Relaxed surfaces of NiCo5 (P-3m1)

Miller indices refer to the conventional cell with roughly a = 3.9 Å, c = 4.8 Å. A slab's termination, or an adsorbate's site, needn't be the most stable one. Unless it was free, the lattice is the bulk crystal's, which may come from another functional.

A (10-10) slab (20 Co and 4 Ni atoms, net moment 40.7 μB), relaxed in r2SCAN with the first 8 atoms held:
24
Lattice="3.9494 0 0 0 4.8411 0 0 0 26.561" pbc="T T F"
Co 1.975 1.546 11.57
Co 1.975 3.969 11.57
Ni 0 0 12.71
Co 0 2.421 12.71
Co 1.975 0.872 13.851
Co 1.975 3.295 13.851
Co 0 1.546 14.991
Co 0 3.969 14.991
Co 1.975 1.072 7.304
Co 1.975 3.506 7.308
Co 0 2.243 8.012
Co 0 4.676 8.05
Co 1.975 2.334 9.359
Ni 1.975 4.749 9.38
Co 0 0.986 10.325
Co 0 3.389 10.357
Co 1.975 2.347 16.225
Ni 1.975 4.76 16.202
Co 0 0.99 17.228
Co 0 3.407 17.22
Co 1.975 1.09 18.505
Co 1.975 3.514 18.529
Co 0 2.252 19.257
Ni 0 4.679 19.344

A (11-20) slab (30 Co and 6 Ni atoms, net moment 61.8 μB), relaxed in r2SCAN with the first 12 atoms held:
36
Lattice="4.8411 0 0 0 6.8406 0 0 0 23.8935" pbc="T T F"
Ni 0 0 10.959
Co 2.421 0 10.959
Co 1.546 2.28 10.959
Co 3.969 2.28 10.959
Co 0.872 4.56 10.959
Co 3.295 4.56 10.959
Co 0.872 1.14 12.934
Co 3.295 1.14 12.934
Ni 0 3.42 12.934
Co 2.421 3.42 12.934
Co 1.546 5.7 12.934
Co 3.969 5.7 12.934
Co 3.98 2.281 6.992
Co 0.861 4.56 6.992
Ni 0 0 7.062
Co 2.421 0 7.113
Co 1.578 2.291 7.064
Co 3.263 4.55 7.064
Co 0.924 1.124 8.979
Co 3.347 1.164 8.986
Ni 0 3.42 8.953
Co 2.421 3.42 8.978
Co 1.494 5.677 8.986
Co 3.917 5.717 8.979
Ni 0 0 14.941
Co 2.421 0 14.915
Co 1.494 2.257 14.908
Co 3.917 2.297 14.915
Co 0.924 4.544 14.915
Co 3.347 4.584 14.908
Co 3.263 1.13 16.829
Ni 0 3.42 16.831
Co 2.421 3.42 16.78
Co 1.578 5.711 16.829
Co 0.861 1.139 16.902
Co 3.98 5.701 16.902

A (01-12) slab (30 Co and 6 Ni atoms, net moment 61.8 μB), relaxed in r2SCAN with the first 12 atoms held:
36
Lattice="3.9494 0 0 0 8.3803 0 0 0 24.0095" pbc="T T F"
Co 1.975 1.394 11.017
Co 0 2.829 10.962
Ni 0 5.584 11.017
Co 1.975 7.018 10.964
Co 1.975 4.15 11.07
Co 0 8.338 11.072
Co 0 1.429 12.94
Co 1.975 5.621 12.937
Co 1.975 2.75 13.048
Co 0 4.185 12.993
Co 0 6.941 13.046
Ni 1.975 8.376 12.993
Co 1.975 1.391 7.042
Co 1.975 4.186 7.093
Co 0 5.596 7.078
Ni 0 8.375 7.072
Co 0 2.749 7.168
Co 1.975 6.963 7.15
Co 1.975 0.044 8.996
Ni 1.975 2.799 9.032
Co 0 4.219 8.981
Co 0 6.989 9.013
Co 0 1.357 9.077
Co 1.975 5.548 9.089
Co 0 0.031 14.92
Co 1.975 4.222 14.932
Co 1.975 1.36 15.029
Ni 0 2.78 14.978
Co 0 5.535 15.013
Co 1.975 6.97 14.997
Co 1.975 2.83 16.841
Co 0 1.393 16.917
Ni 1.975 5.584 16.937
Co 0 6.996 16.859
Co 1.975 8.363 16.931
Co 0 4.188 16.968

A (0001) slab (30 Co and 6 Ni atoms, net moment 61.9 μB), relaxed in r2SCAN with the first 14 atoms held:
36
Lattice="3.9494 0 0 0 6.8406 0 0 0 28.5434" pbc="T T F"
Ni 0 0 11.851
Ni 1.975 3.42 11.851
Co 0 2.28 12.723
Co 1.975 5.7 12.723
Co 1.975 1.14 13.397
Co 0 4.56 13.397
Co 0 0 14.272
Co 1.975 3.42 14.272
Co 0 2.28 15.146
Co 1.975 5.7 15.146
Co 1.975 1.14 15.82
Co 0 4.56 15.82
Ni 0 0 16.692
Ni 1.975 3.42 16.692
Ni 0 6.817 7.161
Co 0 2.275 8.008
Co 1.975 5.69 7.963
Co 1.975 1.106 8.535
Co 0 4.592 8.623
Co 1.975 3.394 9.295
Co 0 0.031 9.444
Co 0 2.311 10.338
Co 1.975 5.68 10.332
Co 1.975 1.138 10.972
Co 0 4.568 10.998
Co 1.975 5.693 17.545
Co 0 2.283 17.571
Co 1.975 1.109 18.205
Co 0 4.58 18.211
Co 1.975 3.389 19.099
Co 0 0.026 19.249
Co 1.975 5.669 19.92
Co 0 2.314 20.009
Co 1.975 1.145 20.536
Co 0 4.57 20.58
Ni 1.975 3.444 21.383
